Relaxed structures: Ir(001) on Al2O3(100) (β-gallia structure)

The metal film is strained to fit the substrate, and the learned potential PET-MAD placed it. DFT then relaxed the substrate's upper half and the film's two nearest planes, with the rest of the film rigid.

The substrate's slab alone (32 Al and 48 O atoms), relaxed in r2SCAN+rVV10:
80
Lattice="5.8096 5.6114 0 -5.8096 5.6114 0 0 0 28.8163" pbc="T T F"
O 0 0.238 5.529
O 0 2.686 5.5
O -2.905 5.85 5.529
O 0 5.85 5.529
O 2.905 5.85 5.529
O -2.905 8.297 5.5
O 0 8.297 5.5
O 2.905 8.297 5.5
Al -1.452 1.467 5.748
Al 1.452 1.467 5.748
Al -1.452 7.078 5.748
Al 1.453 7.078 5.748
Al -2.905 4.261 6.349
Al 0 4.261 6.349
Al 2.905 4.261 6.349
Al 0 9.873 6.349
O -4.357 4.24 7.364
O -1.453 4.24 7.364
O 1.452 4.24 7.364
O 4.357 4.24 7.364
O -1.453 1.496 7.562
O 1.452 1.496 7.562
O -1.453 7.108 7.562
O 1.452 7.108 7.562
Al 0 1.459 8.522
Al -2.905 7.07 8.522
Al 0 7.07 8.522
Al 2.905 7.07 8.522
Al -4.357 4.338 9.262
Al -1.452 4.338 9.262
Al 1.452 4.338 9.262
Al 4.357 4.338 9.262
O -2.905 5.516 9.298
O 0 5.516 9.298
O 2.905 5.516 9.298
O 0 11.127 9.298
O -2.905 2.982 9.437
O 0 2.982 9.437
O 2.905 2.982 9.437
O 0 8.594 9.437
O -1.453 4.164 11.191
O 1.452 4.164 11.191
O -1.453 9.776 11.191
O 1.452 9.776 11.191
O -1.453 1.654 11.305
O 1.452 1.654 11.305
O -1.453 7.266 11.305
O 1.452 7.266 11.305
Al -2.905 2.824 11.384
Al -0.001 2.824 11.384
Al 2.904 2.824 11.384
Al -0.001 8.435 11.384
Al -4.357 5.706 12.082
Al -1.452 5.706 12.082
Al 1.453 5.706 12.082
Al 4.358 5.706 12.082
O 0 0.058 13.048
O -2.904 5.669 13.048
O 0 5.669 13.048
O 2.905 5.669 13.048
O -2.905 2.916 13.268
O 0 2.916 13.268
O 2.904 2.915 13.268
O -0.001 8.527 13.268
Al -1.453 2.897 14.28
Al 1.452 2.897 14.28
Al -1.453 8.509 14.28
Al 1.452 8.509 14.28
Al 0 0.082 14.865
Al -2.905 5.693 14.865
Al 0 5.693 14.865
Al 2.905 5.693 14.865
O -4.357 4.475 15.118
O -1.452 4.475 15.118
O 1.452 4.475 15.118
O 4.357 4.475 15.118
O -4.357 6.919 15.093
O -1.453 6.919 15.093
O 1.452 6.919 15.093
O 4.357 6.919 15.093

The strained film alone (36 Ir atoms), relaxed in r2SCAN+rVV10:
36
Lattice="5.8096 5.6114 0 -5.8096 5.6114 0 0 0 28.8163" pbc="T T F"
Ir 0.135 1.782 17.368
Ir -1.802 3.653 17.368
Ir 2.071 3.653 17.368
Ir -3.738 5.523 17.368
Ir 0.135 5.523 17.368
Ir 4.008 5.523 17.368
Ir -1.802 7.394 17.368
Ir 2.071 7.394 17.368
Ir 0.135 9.264 17.368
Ir -1.801 1.783 19.201
Ir -3.737 3.653 19.201
Ir 0.136 3.653 19.201
Ir -5.674 5.524 19.201
Ir -1.801 5.524 19.201
Ir 2.072 5.524 19.201
Ir -3.737 7.394 19.201
Ir 0.136 7.394 19.201
Ir -1.801 9.264 19.201
Ir 0.136 1.783 21.15
Ir -1.8 3.654 21.15
Ir 2.073 3.654 21.15
Ir -3.737 5.524 21.15
Ir 0.136 5.524 21.15
Ir 4.009 5.524 21.15
Ir -1.8 7.395 21.15
Ir 2.073 7.395 21.15
Ir 0.136 9.265 21.15
Ir -1.8 1.783 23.067
Ir -3.737 3.654 23.067
Ir 0.136 3.654 23.067
Ir -5.674 5.524 23.067
Ir -1.8 5.524 23.067
Ir 2.073 5.524 23.067
Ir -3.737 7.395 23.067
Ir 0.136 7.395 23.067
Ir -1.8 9.265 23.067
